Relaxed structures from a DFT study of the reaction O-H* + SiCl4 → O-SiCl3* + HCl (first ligand exchange) on amorphous InGaZnO4 with 6.9 OH per nm²

They can include metastable forms, forms that only their symmetry keeps from distorting, and reference structures, such as a clean host or a free molecule. Many lattices were held, and may come from another functional. Learned potentials proposed many of the starting structures, and made any amorphous part.

A slab (4 Cl, 12 Ga, 14 H, 12 In, 55 O, 1 Si and 12 Zn atoms), relaxed in r2SCAN+rVV10 with the first 49 atoms held:
110
Lattice="10.829 0 0 0.3179 10.7511 0 0 0 27.5" pbc="T T F"
H 6.159 1.301 6.038
H 9.985 6.903 6
O 6.706 1.677 6.732
H 1.831 8.44 6.737
O 10.09 6.826 6.95
O 8.868 9.608 7.05
H 6.772 5.285 7.134
O 2.513 8.651 7.381
H 3.297 10.146 7.561
Zn 3.717 7.121 7.902
Zn 6.086 3.032 8.03
O 6.423 4.947 7.963
O 2.601 5.678 8.016
In 7.698 0.346 8.124
Zn 0.766 6.134 8.088
Ga 9.493 8.29 8.071
O 3.888 10.652 8.162
O 5.386 7.717 8.442
O 4.489 2.702 9.114
O 0.259 7.92 9.051
O 1.716 3.176 9.243
Zn 1.709 9.127 9.236
Ga 4.83 9.322 9.173
O 7.258 2.042 9.269
In 2.622 1.39 9.402
H 9.552 5.044 9.396
O 10.501 5.272 9.447
O 6.345 10.305 9.376
O 8.415 7.617 9.45
In 3.377 4.463 9.578
In 6.727 6.307 9.645
O 9.246 10.389 9.787
O 0.994 0.127 9.881
O 3.435 8.629 10.243
In 5.629 1.426 10.6
O 8.09 4.944 10.619
O 4.987 5.459 10.582
Ga 10.218 0.599 10.681
O 9.913 2.411 10.734
Zn 8.079 2.971 10.749
In 10.23 7.105 10.838
In 7.68 9.351 10.783
In 0.573 3.853 10.89
O 3.678 0.929 11.12
O 2.184 5.177 11.183
Zn 4.381 7.154 11.381
O 6.287 7.765 11.385
O 6.467 2.804 11.964
Zn 2.419 8.977 11.968
O 0.549 8.519 11.891
O 6.581 0.066 11.985
O 1.541 2.353 12.119
O 10.402 5.533 12.208
Zn 5.661 4.565 12.299
O 9.962 0.348 12.536
Ga 8.678 4.976 12.45
O 8.74 8.314 12.512
Ga 2.905 1.193 12.878
O 3.326 7.326 12.914
Ga 7.071 7.527 13.069
Ga 10.269 9.343 13.122
O 8.906 3.29 13.205
O 7.162 5.704 13.219
In 2.315 5.431 13.274
O 3.05 10.102 13.337
In 10.762 2.191 13.469
In 6.581 1.282 13.599
O 4.261 4.603 13.678
O 4.478 1.644 13.875
Zn 4.082 8.622 14.187
O 6.008 8.423 14.273
O 1.638 1.343 14.47
O 1.04 4.069 14.529
O 1.239 6.645 14.702
Ga 4.751 3.239 14.784
O 10.724 9.611 14.895
O 6.628 2.959 15.002
Ga 8.424 3.422 15.034
O 7.459 0.007 15.051
H 1.757 7.358 15.146
Zn 1.821 10.323 15.208
O 9.164 5.058 15.417
O 9.742 2.154 15.468
Ga 7.007 9.207 15.61
Ga 0.245 5.388 15.708
O 2.762 8.668 15.68
Zn 9.221 0.364 15.799
In 1.574 2.59 16.12
O 8.233 7.956 16.093
O 3.686 3.173 16.326
Zn 10.228 8.473 16.412
H 3.003 8.597 16.609
Ga 8.599 6.264 16.746
O 1.439 0.694 17.031
H 4.171 2.709 17.032
O 10.423 6.687 16.996
O 5.823 9.568 17.019
O 0.917 4.279 17.159
Cl 4.837 6.738 17.332
O 10.011 10.156 17.446
H 5.679 0.412 17.576
H 0.666 0.478 17.574
O 7.67 5.212 17.856
H 0.481 4.365 18.012
Cl 5.915 1.598 18.113
Si 5.34 8.543 18.144
H 9.363 10.129 18.158
H 7.058 5.674 18.434
Cl 3.697 9.281 19.07
Cl 6.801 8.221 19.533

A slab (4 Cl, 12 Ga, 14 H, 12 In, 55 O, 1 Si and 12 Zn atoms), relaxed in r2SCAN+rVV10 with the first 49 atoms held:
110
Lattice="10.829 0 0 0.3179 10.7511 0 0 0 27.5" pbc="T T F"
H 6.159 1.301 6.038
H 9.985 6.903 6
O 6.706 1.677 6.732
H 1.831 8.44 6.737
O 10.09 6.826 6.95
O 8.868 9.608 7.05
H 6.772 5.285 7.134
O 2.513 8.651 7.381
H 3.297 10.146 7.561
Zn 3.717 7.121 7.902
Zn 6.086 3.032 8.03
O 6.423 4.947 7.963
O 2.601 5.678 8.016
In 7.698 0.346 8.124
Zn 0.766 6.134 8.088
Ga 9.493 8.29 8.071
O 3.888 10.652 8.162
O 5.386 7.717 8.442
O 4.489 2.702 9.114
O 0.259 7.92 9.051
O 1.716 3.176 9.243
Zn 1.709 9.127 9.236
Ga 4.83 9.322 9.173
O 7.258 2.042 9.269
In 2.622 1.39 9.402
H 9.552 5.044 9.396
O 10.501 5.272 9.447
O 6.345 10.305 9.376
O 8.415 7.617 9.45
In 3.377 4.463 9.578
In 6.727 6.307 9.645
O 9.246 10.389 9.787
O 0.994 0.127 9.881
O 3.435 8.629 10.243
In 5.629 1.426 10.6
O 8.09 4.944 10.619
O 4.987 5.459 10.582
Ga 10.218 0.599 10.681
O 9.913 2.411 10.734
Zn 8.079 2.971 10.749
In 10.23 7.105 10.838
In 7.68 9.351 10.783
In 0.573 3.853 10.89
O 3.678 0.929 11.12
O 2.184 5.177 11.183
Zn 4.381 7.154 11.381
O 6.287 7.765 11.385
O 6.467 2.804 11.964
Zn 2.419 8.977 11.968
O 0.554 8.515 11.888
O 6.603 0.08 11.99
O 1.537 2.351 12.118
O 10.4 5.53 12.208
Zn 5.664 4.567 12.292
O 9.959 0.346 12.534
Ga 8.677 4.973 12.454
O 8.749 8.311 12.496
Ga 2.895 1.194 12.878
O 3.322 7.327 12.913
Ga 7.081 7.526 13.063
Ga 10.274 9.338 13.113
O 8.894 3.284 13.207
O 7.16 5.705 13.22
In 2.313 5.431 13.274
O 3.038 10.108 13.333
In 10.751 2.19 13.461
In 6.557 1.276 13.616
O 4.27 4.617 13.675
O 4.456 1.653 13.904
O 6.009 8.509 14.183
Zn 4.07 8.619 14.194
O 1.627 1.345 14.472
O 1.008 4.069 14.516
O 1.256 6.646 14.715
Ga 4.743 3.253 14.791
O 10.706 9.62 14.886
O 6.618 2.953 15.027
Ga 8.418 3.42 15.038
O 7.376 0.041 15.159
H 1.776 7.352 15.169
Zn 1.805 10.321 15.205
O 9.163 5.051 15.409
O 9.732 2.143 15.473
Ga 7.002 9.163 15.581
Ga 0.237 5.395 15.701
O 2.754 8.682 15.683
Zn 9.198 0.353 15.806
O 8.249 7.906 15.942
In 1.514 2.582 16.119
O 3.646 3.177 16.315
Zn 10.227 8.461 16.392
H 3.061 8.672 16.598
Ga 8.581 6.258 16.736
Cl 5.107 6.715 16.683
H 3.741 3.93 16.915
O 1.393 0.69 17.026
O 10.405 6.683 16.99
O 5.687 9.333 16.985
O 0.975 4.316 17.159
H 5.596 10.229 17.339
O 9.975 10.124 17.439
H 0.635 0.463 17.585
O 7.716 5.157 17.843
H 0.521 4.407 18.003
H 9.309 10.044 18.131
Si 5.381 8.039 18.3
H 7.105 5.54 18.483
Cl 3.746 9.159 18.912
Cl 7.265 8.522 19.103
Cl 5.093 6.468 19.724

A slab (4 Cl, 12 Ga, 14 H, 12 In, 55 O, 1 Si and 12 Zn atoms), relaxed in r2SCAN+rVV10 with the first 49 atoms held:
110
Lattice="10.829 0 0 0.3179 10.7511 0 0 0 27.5" pbc="T T F"
H 6.159 1.301 6.038
H 9.985 6.903 6
O 6.706 1.677 6.732
H 1.831 8.44 6.737
O 10.09 6.826 6.95
O 8.868 9.608 7.05
H 6.772 5.285 7.134
O 2.513 8.651 7.381
H 3.297 10.146 7.561
Zn 3.717 7.121 7.902
Zn 6.086 3.032 8.03
O 6.423 4.947 7.963
O 2.601 5.678 8.016
In 7.698 0.346 8.124
Zn 0.766 6.134 8.088
Ga 9.493 8.29 8.071
O 3.888 10.652 8.162
O 5.386 7.717 8.442
O 4.489 2.702 9.114
O 0.259 7.92 9.051
O 1.716 3.176 9.243
Zn 1.709 9.127 9.236
Ga 4.83 9.322 9.173
O 7.258 2.042 9.269
In 2.622 1.39 9.402
H 9.552 5.044 9.396
O 10.501 5.272 9.447
O 6.345 10.305 9.376
O 8.415 7.617 9.45
In 3.377 4.463 9.578
In 6.727 6.307 9.645
O 9.246 10.389 9.787
O 0.994 0.127 9.881
O 3.435 8.629 10.243
In 5.629 1.426 10.6
O 8.09 4.944 10.619
O 4.987 5.459 10.582
Ga 10.218 0.599 10.681
O 9.913 2.411 10.734
Zn 8.079 2.971 10.749
In 10.23 7.105 10.838
In 7.68 9.351 10.783
In 0.573 3.853 10.89
O 3.678 0.929 11.12
O 2.184 5.177 11.183
Zn 4.381 7.154 11.381
O 6.287 7.765 11.385
O 6.467 2.804 11.964
Zn 2.419 8.977 11.968
O 0.556 8.511 11.891
O 6.58 0.069 11.981
O 1.541 2.36 12.125
O 10.405 5.534 12.215
Zn 5.666 4.571 12.296
Ga 8.681 4.973 12.447
O 9.96 0.343 12.535
O 8.756 8.306 12.492
Ga 2.898 1.194 12.876
O 3.309 7.325 12.906
Ga 7.088 7.53 13.07
Ga 10.277 9.336 13.119
O 8.9 3.283 13.206
O 7.173 5.702 13.221
In 2.31 5.436 13.284
O 3.046 10.108 13.326
In 10.754 2.183 13.458
In 6.564 1.274 13.603
O 4.268 4.616 13.678
O 4.46 1.651 13.896
O 6.009 8.418 14.235
Zn 4.095 8.623 14.172
O 1.624 1.331 14.471
O 0.985 4.079 14.529
Ga 4.744 3.245 14.785
O 1.331 6.626 14.821
O 10.764 9.6 14.886
O 7.447 0.018 15.047
O 6.617 2.947 15.033
Ga 8.416 3.404 15.028
Zn 1.873 10.294 15.211
H 1.86 7.31 15.292
O 9.747 2.146 15.48
O 9.144 5.03 15.459
Ga 6.902 9.245 15.639
Ga 0.226 5.394 15.742
O 2.888 8.699 15.743
Zn 9.22 0.333 15.751
O 8.227 8.027 15.996
In 1.493 2.573 16.11
O 3.633 3.16 16.304
Zn 10.215 8.476 16.395
H 3.446 8.862 16.518
Ga 8.506 6.326 16.659
O 5.552 9.533 16.837
H 3.729 3.897 16.919
O 10.338 6.684 17.002
O 1.42 0.696 17.051
H 5.474 10.464 17.074
O 0.976 4.309 17.187
O 10.029 10.166 17.43
H 0.614 0.449 17.533
O 7.307 5.474 17.683
H 0.5 4.372 18.021
H 6.685 6.075 18.104
Cl 4.108 6.697 18.142
H 9.378 10.136 18.138
Cl 3.491 9.748 19.274
Si 4.486 8.033 19.627
Cl 6.485 8.325 19.779
Cl 3.837 7.24 21.373

A slab (4 Cl, 12 Ga, 14 H, 12 In, 55 O, 1 Si and 12 Zn atoms), relaxed in r2SCAN+rVV10 with the first 49 atoms held:
110
Lattice="10.829 0 0 0.3179 10.7511 0 0 0 27.5" pbc="T T F"
H 6.159 1.301 6.038
H 9.985 6.903 6
O 6.706 1.677 6.732
H 1.831 8.44 6.737
O 10.09 6.826 6.95
O 8.868 9.608 7.05
H 6.772 5.285 7.134
O 2.513 8.651 7.381
H 3.297 10.146 7.561
Zn 3.717 7.121 7.902
Zn 6.086 3.032 8.03
O 6.423 4.947 7.963
O 2.601 5.678 8.016
In 7.698 0.346 8.124
Zn 0.766 6.134 8.088
Ga 9.493 8.29 8.071
O 3.888 10.652 8.162
O 5.386 7.717 8.442
O 4.489 2.702 9.114
O 0.259 7.92 9.051
O 1.716 3.176 9.243
Zn 1.709 9.127 9.236
Ga 4.83 9.322 9.173
O 7.258 2.042 9.269
In 2.622 1.39 9.402
H 9.552 5.044 9.396
O 10.501 5.272 9.447
O 6.345 10.305 9.376
O 8.415 7.617 9.45
In 3.377 4.463 9.578
In 6.727 6.307 9.645
O 9.246 10.389 9.787
O 0.994 0.127 9.881
O 3.435 8.629 10.243
In 5.629 1.426 10.6
O 8.09 4.944 10.619
O 4.987 5.459 10.582
Ga 10.218 0.599 10.681
O 9.913 2.411 10.734
Zn 8.079 2.971 10.749
In 10.23 7.105 10.838
In 7.68 9.351 10.783
In 0.573 3.853 10.89
O 3.678 0.929 11.12
O 2.184 5.177 11.183
Zn 4.381 7.154 11.381
O 6.287 7.765 11.385
O 6.467 2.804 11.964
Zn 2.419 8.977 11.968
O 0.567 8.509 11.879
O 6.586 0.073 11.977
O 1.542 2.363 12.124
O 10.395 5.53 12.219
Zn 5.652 4.567 12.307
Ga 8.667 4.968 12.449
O 8.768 8.317 12.442
O 9.955 0.354 12.529
Ga 2.902 1.195 12.874
O 3.311 7.31 12.914
Ga 7.119 7.543 13.097
Ga 10.275 9.343 13.084
O 8.898 3.291 13.237
O 7.164 5.71 13.228
In 2.298 5.414 13.282
O 3.055 10.096 13.339
In 10.758 2.188 13.462
In 6.555 1.285 13.588
O 4.231 4.56 13.657
O 4.466 1.638 13.867
O 6.02 8.517 14.227
Zn 4.111 8.601 14.154
O 1.632 1.333 14.462
O 0.97 4.054 14.544
Ga 4.706 3.22 14.81
O 1.298 6.605 14.806
O 10.823 9.632 14.828
O 7.496 0.067 15.03
O 6.592 2.935 15.037
Ga 8.393 3.346 15.056
Zn 1.905 10.287 15.174
H 1.867 7.276 15.25
O 8.422 7.882 15.386
O 9.764 2.133 15.494
Ga 7.137 9.205 15.53
O 9.109 4.948 15.575
O 2.887 8.649 15.723
Zn 9.277 0.328 15.778
Ga 0.243 5.338 15.769
In 1.489 2.524 16.138
Zn 10.37 8.417 16.231
O 3.601 2.976 16.288
Cl 5.055 5.874 16.496
Ga 8.571 6.424 16.505
H 3.245 8.616 16.617
O 1.38 0.609 17.014
O 10.364 6.689 16.977
H 3.87 3.432 17.11
O 0.937 4.249 17.203
O 6.598 9.067 17.285
O 9.929 9.997 17.365
H 0.632 0.357 17.574
H 6.015 9.723 17.676
H 6.946 7.664 17.772
O 7.303 6.703 17.857
H 9.211 9.892 17.998
H 0.534 4.339 18.072
Cl 7.504 4.069 18.376
Si 6.016 5.56 18.356
Cl 4.501 4.127 19.012
Cl 5.557 6.842 19.919

A slab (4 Cl, 12 Ga, 14 H, 12 In, 55 O, 1 Si and 12 Zn atoms), relaxed in r2SCAN+rVV10 with the first 49 atoms held:
110
Lattice="10.829 0 0 0.3179 10.7511 0 0 0 27.5" pbc="T T F"
H 6.159 1.301 6.038
H 9.985 6.903 6
O 6.706 1.677 6.732
H 1.831 8.44 6.737
O 10.09 6.826 6.95
O 8.868 9.608 7.05
H 6.772 5.285 7.134
O 2.513 8.651 7.381
H 3.297 10.146 7.561
Zn 3.717 7.121 7.902
Zn 6.086 3.032 8.03
O 6.423 4.947 7.963
O 2.601 5.678 8.016
In 7.698 0.346 8.124
Zn 0.766 6.134 8.088
Ga 9.493 8.29 8.071
O 3.888 10.652 8.162
O 5.386 7.717 8.442
O 4.489 2.702 9.114
O 0.259 7.92 9.051
O 1.716 3.176 9.243
Zn 1.709 9.127 9.236
Ga 4.83 9.322 9.173
O 7.258 2.042 9.269
In 2.622 1.39 9.402
H 9.552 5.044 9.396
O 10.501 5.272 9.447
O 6.345 10.305 9.376
O 8.415 7.617 9.45
In 3.377 4.463 9.578
In 6.727 6.307 9.645
O 9.246 10.389 9.787
O 0.994 0.127 9.881
O 3.435 8.629 10.243
In 5.629 1.426 10.6
O 8.09 4.944 10.619
O 4.987 5.459 10.582
Ga 10.218 0.599 10.681
O 9.913 2.411 10.734
Zn 8.079 2.971 10.749
In 10.23 7.105 10.838
In 7.68 9.351 10.783
In 0.573 3.853 10.89
O 3.678 0.929 11.12
O 2.184 5.177 11.183
Zn 4.381 7.154 11.381
O 6.287 7.765 11.385
O 6.467 2.804 11.964
Zn 2.419 8.977 11.968
O 0.567 8.51 11.878
O 6.592 0.075 11.979
O 1.539 2.365 12.127
O 10.396 5.531 12.221
Zn 5.649 4.565 12.308
Ga 8.668 4.967 12.448
O 8.77 8.315 12.443
O 9.953 0.355 12.529
Ga 2.9 1.196 12.875
O 3.305 7.308 12.912
Ga 7.119 7.537 13.088
Ga 10.278 9.344 13.083
O 8.901 3.295 13.244
O 7.165 5.706 13.228
In 2.292 5.416 13.286
O 3.052 10.098 13.339
In 10.758 2.188 13.469
In 6.552 1.286 13.593
O 4.228 4.561 13.659
O 4.464 1.643 13.868
O 6.015 8.514 14.197
Zn 4.102 8.596 14.159
O 1.633 1.337 14.466
O 0.964 4.058 14.552
Ga 4.708 3.224 14.814
O 1.296 6.609 14.821
O 10.825 9.638 14.827
O 6.593 2.936 15.04
O 7.478 0.074 15.06
Ga 8.393 3.353 15.06
Zn 1.919 10.291 15.186
H 1.873 7.267 15.275
O 8.418 7.904 15.409
O 9.758 2.132 15.498
Ga 7.106 9.206 15.515
O 9.096 4.958 15.596
O 2.895 8.649 15.735
Zn 9.274 0.322 15.772
Ga 0.236 5.34 15.78
In 1.498 2.525 16.144
Zn 10.385 8.412 16.222
O 3.609 2.978 16.298
Cl 5.105 5.852 16.457
Ga 8.563 6.442 16.526
H 3.308 8.66 16.606
O 1.403 0.612 17.02
O 10.36 6.693 16.989
H 3.878 3.445 17.113
O 0.933 4.247 17.208
O 6.308 9.039 17.17
O 9.99 10.003 17.361
H 0.638 0.345 17.55
H 6.885 7.73 17.72
H 6.184 9.843 17.683
O 7.281 6.788 17.857
H 0.551 4.345 18.086
H 9.368 9.911 18.089
Si 6.008 5.632 18.358
Cl 7.533 4.18 18.454
Cl 4.51 4.184 19.018
Cl 5.481 6.944 19.874

A slab (4 Cl, 12 Ga, 14 H, 12 In, 55 O, 1 Si and 12 Zn atoms), relaxed in r2SCAN+rVV10 with the first 49 atoms held:
110
Lattice="10.829 0 0 0.3179 10.7511 0 0 0 27.5" pbc="T T F"
H 6.159 1.301 6.038
H 9.985 6.903 6
O 6.706 1.677 6.732
H 1.831 8.44 6.737
O 10.09 6.826 6.95
O 8.868 9.608 7.05
H 6.772 5.285 7.134
O 2.513 8.651 7.381
H 3.297 10.146 7.561
Zn 3.717 7.121 7.902
Zn 6.086 3.032 8.03
O 6.423 4.947 7.963
O 2.601 5.678 8.016
In 7.698 0.346 8.124
Zn 0.766 6.134 8.088
Ga 9.493 8.29 8.071
O 3.888 10.652 8.162
O 5.386 7.717 8.442
O 4.489 2.702 9.114
O 0.259 7.92 9.051
O 1.716 3.176 9.243
Zn 1.709 9.127 9.236
Ga 4.83 9.322 9.173
O 7.258 2.042 9.269
In 2.622 1.39 9.402
H 9.552 5.044 9.396
O 10.501 5.272 9.447
O 6.345 10.305 9.376
O 8.415 7.617 9.45
In 3.377 4.463 9.578
In 6.727 6.307 9.645
O 9.246 10.389 9.787
O 0.994 0.127 9.881
O 3.435 8.629 10.243
In 5.629 1.426 10.6
O 8.09 4.944 10.619
O 4.987 5.459 10.582
Ga 10.218 0.599 10.681
O 9.913 2.411 10.734
Zn 8.079 2.971 10.749
In 10.23 7.105 10.838
In 7.68 9.351 10.783
In 0.573 3.853 10.89
O 3.678 0.929 11.12
O 2.184 5.177 11.183
Zn 4.381 7.154 11.381
O 6.287 7.765 11.385
O 6.467 2.804 11.964
Zn 2.419 8.977 11.968
O 0.551 8.517 11.891
O 6.583 0.068 11.976
O 1.547 2.354 12.12
O 10.394 5.527 12.21
Zn 5.649 4.567 12.299
O 9.965 0.348 12.538
Ga 8.673 4.964 12.455
O 8.746 8.313 12.512
Ga 2.917 1.188 12.887
O 3.323 7.312 12.911
Ga 7.08 7.52 13.061
Ga 10.28 9.343 13.13
O 8.888 3.275 13.219
O 7.155 5.698 13.218
In 2.309 5.422 13.282
O 3.058 10.095 13.338
In 10.772 2.191 13.472
In 6.63 1.308 13.569
O 4.257 4.578 13.682
O 4.509 1.624 13.88
Zn 4.08 8.602 14.186
O 6.013 8.433 14.257
O 1.656 1.34 14.47
O 1.015 4.071 14.525
O 1.249 6.641 14.726
Ga 4.754 3.222 14.795
O 10.775 9.602 14.895
O 7.546 0.02 14.979
O 6.632 2.918 15.061
Ga 8.427 3.419 15.056
H 1.782 7.338 15.179
Zn 1.873 10.308 15.23
O 9.14 5.068 15.424
O 9.767 2.168 15.481
Ga 7.037 9.237 15.542
Ga 0.222 5.395 15.716
O 2.819 8.644 15.703
Zn 9.296 0.357 15.792
In 1.556 2.593 16.12
O 8.266 8.033 16.059
O 3.675 3.144 16.324
Zn 10.269 8.485 16.44
H 5.696 0.471 16.566
H 3.199 8.535 16.585
Ga 8.546 6.316 16.716
O 5.81 10.276 16.698
O 1.448 0.693 17.007
O 10.378 6.687 16.999
H 4.114 2.711 17.078
O 0.902 4.284 17.152
O 10.042 10.166 17.454
H 0.729 0.456 17.612
Cl 5.288 7.853 17.662
O 7.449 5.378 17.764
H 0.522 4.392 18.03
H 9.363 10.122 18.138
H 6.776 5.924 18.184
Si 5.468 9.971 18.364
Cl 5.275 1.425 18.625
Cl 3.646 9.865 19.294
Cl 7.148 9.588 19.5

A slab (4 Cl, 12 Ga, 14 H, 12 In, 55 O, 1 Si and 12 Zn atoms), relaxed in r2SCAN+rVV10 with the first 49 atoms held:
110
Lattice="10.829 0 0 0.3179 10.7511 0 0 0 27.5" pbc="T T F"
H 6.159 1.301 6.038
H 9.985 6.903 6
O 6.706 1.677 6.732
H 1.832 8.44 6.737
O 10.09 6.826 6.95
O 8.868 9.608 7.05
H 6.772 5.285 7.134
O 2.513 8.651 7.381
H 3.297 10.146 7.561
Zn 3.717 7.121 7.902
Zn 6.086 3.032 8.03
O 6.423 4.947 7.963
O 2.601 5.678 8.016
In 7.698 0.346 8.124
Zn 0.766 6.134 8.088
Ga 9.493 8.29 8.071
O 3.888 10.652 8.162
O 5.386 7.717 8.442
O 4.489 2.702 9.114
O 0.259 7.92 9.051
O 1.716 3.176 9.243
Zn 1.709 9.127 9.236
Ga 4.83 9.322 9.173
O 7.258 2.042 9.269
In 2.622 1.39 9.402
H 9.552 5.044 9.396
O 10.501 5.272 9.447
O 8.415 7.617 9.45
O 6.345 10.305 9.376
In 3.377 4.463 9.578
In 6.727 6.307 9.645
O 9.246 10.39 9.787
O 0.994 0.127 9.881
O 3.435 8.628 10.243
In 5.629 1.426 10.6
O 8.09 4.944 10.619
O 4.987 5.459 10.582
Ga 10.218 0.599 10.681
O 9.913 2.411 10.734
Zn 8.079 2.971 10.749
In 10.23 7.105 10.838
In 7.68 9.351 10.783
In 0.573 3.853 10.89
O 3.678 0.929 11.12
O 2.184 5.177 11.183
Zn 4.381 7.154 11.381
O 6.286 7.765 11.385
O 6.467 2.804 11.964
Zn 2.419 8.978 11.968
O 0.568 8.508 11.88
O 6.591 0.075 11.98
O 1.54 2.363 12.123
O 10.395 5.531 12.22
Zn 5.649 4.565 12.308
Ga 8.668 4.966 12.448
O 8.77 8.315 12.44
O 9.952 0.355 12.529
Ga 2.901 1.196 12.874
O 3.308 7.31 12.913
Ga 7.119 7.537 13.09
Ga 10.276 9.343 13.082
O 8.897 3.291 13.239
O 7.164 5.706 13.227
In 2.296 5.417 13.285
O 3.052 10.098 13.338
In 10.757 2.189 13.464
In 6.551 1.287 13.592
O 4.23 4.562 13.661
O 4.464 1.642 13.872
O 6.016 8.512 14.204
Zn 4.104 8.6 14.161
O 1.632 1.337 14.462
O 0.965 4.058 14.545
Ga 4.704 3.223 14.817
O 1.304 6.609 14.821
O 10.822 9.638 14.826
O 6.59 2.935 15.044
O 7.479 0.076 15.06
Ga 8.391 3.352 15.057
Zn 1.914 10.29 15.179
H 1.879 7.267 15.276
O 8.422 7.899 15.39
O 9.759 2.134 15.496
Ga 7.115 9.205 15.515
O 9.102 4.96 15.573
O 2.895 8.654 15.735
Zn 9.275 0.325 15.771
Ga 0.238 5.34 15.772
In 1.485 2.525 16.14
Zn 10.387 8.412 16.223
O 3.597 2.982 16.294
Cl 5.065 5.867 16.488
Ga 8.564 6.438 16.508
H 3.306 8.668 16.607
O 1.375 0.612 17.011
O 10.358 6.692 16.982
H 3.869 3.441 17.113
O 0.927 4.248 17.206
O 6.345 9.037 17.185
O 9.974 9.999 17.361
H 0.615 0.346 17.549
H 6.894 7.713 17.715
H 6.283 9.835 17.717
O 7.285 6.766 17.842
H 0.522 4.336 18.074
H 9.346 9.899 18.081
Cl 7.548 4.149 18.395
Si 6.021 5.604 18.356
Cl 4.544 4.139 19.022
Cl 5.539 6.884 19.911

A slab (4 Cl, 12 Ga, 14 H, 12 In, 55 O, 1 Si and 12 Zn atoms), relaxed in r2SCAN+rVV10 with the first 49 atoms held:
110
Lattice="10.829 0 0 0.3179 10.7511 0 0 0 27.5" pbc="T T F"
H 6.159 1.301 6.038
H 9.985 6.903 6
O 6.706 1.677 6.732
H 1.831 8.44 6.737
O 10.09 6.826 6.95
O 8.868 9.608 7.05
H 6.772 5.285 7.134
O 2.513 8.651 7.381
H 3.297 10.146 7.561
Zn 3.717 7.121 7.902
Zn 6.086 3.032 8.03
O 6.423 4.947 7.963
O 2.601 5.678 8.016
In 7.698 0.346 8.124
Zn 0.766 6.134 8.088
Ga 9.493 8.29 8.071
O 3.888 10.652 8.162
O 5.386 7.717 8.442
O 4.489 2.702 9.114
O 0.259 7.92 9.051
O 1.716 3.176 9.243
Zn 1.709 9.127 9.236
Ga 4.83 9.322 9.173
O 7.258 2.042 9.269
In 2.622 1.39 9.402
H 9.552 5.044 9.396
O 10.501 5.272 9.447
O 6.345 10.305 9.376
O 8.415 7.617 9.45
In 3.377 4.463 9.578
In 6.727 6.307 9.645
O 9.246 10.389 9.787
O 0.994 0.127 9.881
O 3.435 8.629 10.243
In 5.629 1.426 10.6
O 8.09 4.944 10.619
O 4.987 5.459 10.582
Ga 10.218 0.599 10.681
O 9.913 2.411 10.734
Zn 8.079 2.971 10.749
In 10.23 7.105 10.838
In 7.68 9.351 10.783
In 0.573 3.853 10.89
O 3.678 0.929 11.12
O 2.184 5.177 11.183
Zn 4.381 7.154 11.381
O 6.287 7.765 11.385
O 6.467 2.804 11.964
Zn 2.419 8.977 11.968
O 0.574 8.494 11.894
O 6.622 0.102 11.957
O 1.541 2.345 12.109
O 10.399 5.532 12.221
Zn 5.666 4.575 12.289
O 8.796 8.319 12.442
O 9.991 0.339 12.536
Ga 8.671 4.975 12.453
Ga 2.895 1.194 12.88
O 3.309 7.333 12.914
Ga 7.147 7.558 13.09
Ga 10.306 9.336 13.12
O 8.884 3.267 13.178
O 7.158 5.724 13.214
In 2.293 5.444 13.284
In 10.755 2.186 13.446
O 2.968 10.092 13.372
In 6.587 1.277 13.591
O 4.227 4.547 13.624
O 4.462 1.571 13.961
O 6.094 8.73 14.042
Zn 4.172 8.642 14.091
O 1.671 1.401 14.476
O 0.962 4.107 14.503
Ga 4.729 3.226 14.778
O 1.254 6.68 14.81
O 10.834 9.615 14.887
O 6.595 2.949 15.014
Ga 8.394 3.364 15.001
O 7.551 0.117 15.059
Zn 1.836 10.362 15.202
O 9.1 4.99 15.408
H 1.884 7.09 15.427
O 8.304 7.875 15.435
O 9.768 2.166 15.457
Ga 7.13 9.265 15.465
Ga 10.979 5.391 15.714
H 4.294 10.719 15.766
Zn 9.33 0.391 15.917
O 3.837 9.866 15.883
In 1.49 2.648 16.105
Cl 4.347 7.114 16.056
O 3.621 3.205 16.295
Zn 10.28 8.408 16.308
Ga 8.409 6.348 16.496
H 3.747 3.96 16.886
O 1.002 0.794 16.968
O 10.215 6.652 16.965
O 6.004 9.335 17.021
O 0.965 4.378 17.16
Si 4.238 9.018 17.391
O 9.42 9.872 17.354
O 7.121 5.694 17.535
Cl 2.035 8.544 17.592
H 1.519 0.503 17.733
H 6.469 6.338 17.843
H 6.493 9.538 17.832
H 0.536 4.478 18.016
H 9.907 10.112 18.15
Cl 3.782 0.096 18.543
Cl 4.777 7.815 19.074
